Relaxed structures from a DFT study of one Pd atom on free-standing monolayer 1H-WSe2 with two neighbouring empty Se columns

They can include metastable forms and reference structures, such as a clean host or a free molecule. Learned potentials proposed many of the starting structures, and made any amorphous part.

A slab (PdSe50W27), relaxed in r2SCAN+rVV10:
78
Lattice="14.8463 8.5715 0 -14.8463 8.5715 0 0 0 17" pbc="T T F"
Se 12.659 7.311 6.646
Se 0.758 4.123 6.685
Se -2.426 4.178 6.687
Se 4.078 4.218 6.667
Se -5.767 4.279 6.672
Se 7.435 4.292 6.665
Se -4.123 7.129 6.67
Se -0.829 7.109 6.673
Se 2.457 7.094 6.67
Se 5.785 7.133 6.672
Se -10.908 7.168 6.684
Se -7.477 7.151 6.671
Se 9.176 7.181 6.685
Se -12.642 9.823 6.665
Se -9.149 9.99 6.669
Se -5.775 10.013 6.668
Se -2.45 10.03 6.667
Se 0.825 10.005 6.668
Se 4.11 10.01 6.67
Se 7.458 10.002 6.671
Se 10.871 10.006 6.678
Se -4.044 12.922 6.678
Se 5.741 12.869 6.673
Se -0.73 12.995 6.67
Se 2.391 12.961 6.683
W 0.586 2.19 8.346
W -7.441 5.239 8.329
W -4.109 5.209 8.332
W -0.824 5.181 8.34
W 2.438 5.163 8.326
W 5.756 5.209 8.321
W -12.686 7.93 8.345
W -9.164 8.097 8.327
W -5.791 8.094 8.324
W -2.47 8.1 8.327
W 0.818 8.08 8.328
W 4.114 8.082 8.325
W 7.465 8.095 8.327
W 10.892 8.134 8.342
W -10.842 10.877 8.322
W 9.127 10.947 8.333
W -7.452 10.95 8.319
W -4.1 10.985 8.322
W -0.794 11.008 8.325
W 2.451 10.985 8.328
W 5.777 10.954 8.329
W -5.731 13.831 8.322
W 4.065 13.841 8.333
W -2.357 13.927 8.329
W 0.825 14.093 8.335
W -2.287 2.263 8.355
W -0.608 16.649 8.37
Se 0.774 4.135 9.982
Se -2.441 4.189 9.989
Se 4.084 4.22 9.975
Se -5.773 4.282 9.989
Se -4.127 7.136 9.984
Se -0.829 7.121 9.99
Se 2.462 7.096 9.982
Se 5.784 7.129 9.975
Se -10.895 7.167 9.989
Se -7.475 7.155 9.981
Se 9.163 7.169 9.974
Se -12.608 9.845 10.001
Se -9.145 9.997 9.973
Se -5.777 10.016 9.974
Se -2.453 10.033 9.982
Se 0.824 10.006 9.986
Se 4.11 10.006 9.984
Se 7.453 9.999 9.987
Se 10.855 10.006 10.002
Se -7.412 12.861 9.975
Se -4.05 12.915 9.969
Se 5.744 12.868 9.986
Se -0.736 12.982 9.985
Se 2.39 12.956 9.981
Se -2.209 15.839 10.056
Pd -0.84 1.201 10.354

A slab (PdSe50W27), relaxed in r2SCAN+rVV10:
78
Lattice="14.8463 8.5715 0 -14.8463 8.5715 0 0 0 17" pbc="T T F"
Se 2.623 12.832 6.724
Se 2.115 1.256 6.812
Se 4.026 4.233 6.823
Se -5.726 4.314 6.802
Se -2.42 4.333 6.754
Se 0.781 4.326 6.76
Se 7.357 4.286 6.813
Se -10.853 7.128 6.792
Se 5.769 7.131 6.814
Se -7.471 7.17 6.802
Se -4.121 7.209 6.804
Se -0.826 7.237 6.814
Se 2.462 7.174 6.82
Se 9.084 7.163 6.816
Se 12.4 7.213 6.787
Se -9.203 9.997 6.809
Se -5.821 10.024 6.816
Se 4.177 9.993 6.818
Se 7.494 10.013 6.814
Se -2.435 10.134 6.828
Se 0.837 10.102 6.832
Se 10.892 10.064 6.83
Se -4.206 12.859 6.75
Se 5.844 12.859 6.807
Se -0.699 13.196 6.929
Pd -0.558 0.497 7.505
W -2.224 2.531 8.419
W 0.565 2.555 8.45
W -12.608 7.756 8.437
W 3.942 2.303 8.461
W 5.703 5.218 8.472
W 9.042 5.233 8.474
W -7.384 5.263 8.468
W -4.084 5.284 8.459
W -0.825 5.298 8.464
W 2.412 5.251 8.481
W -9.165 8.096 8.462
W -5.808 8.116 8.464
W 4.139 8.096 8.48
W 7.439 8.1 8.474
W -2.48 8.193 8.469
W 0.829 8.173 8.481
W 10.743 8.152 8.472
W -7.512 10.948 8.465
W -4.156 11.01 8.475
W 2.545 10.967 8.491
W 5.834 10.957 8.478
W 9.161 10.989 8.469
W -0.78 11.112 8.493
W -2.709 13.828 8.498
W 1.264 13.795 8.52
W 4.187 13.802 8.48
W -0.609 15.404 8.542
Se 2.122 1.248 10.027
Se 4.029 4.217 10.117
Se -5.718 4.319 10.125
Se -2.426 4.313 10.14
Se 7.354 4.279 10.128
Se -10.865 7.15 10.128
Se 5.774 7.125 10.137
Se -7.473 7.174 10.127
Se -4.124 7.199 10.123
Se -0.836 7.223 10.13
Se 2.462 7.17 10.141
Se 9.086 7.165 10.131
Se -9.207 9.995 10.113
Se -5.829 10.017 10.12
Se 4.189 9.988 10.149
Se 7.505 10.013 10.132
Se -2.448 10.117 10.129
Se 0.836 10.089 10.144
Se 10.927 10.074 10.09
Se 5.856 12.865 10.144
Se -0.718 13.148 10.105
Se 0.755 4.315 10.194
Se 12.382 7.198 10.191
Se -4.224 12.847 10.211
Se 2.653 12.824 10.276
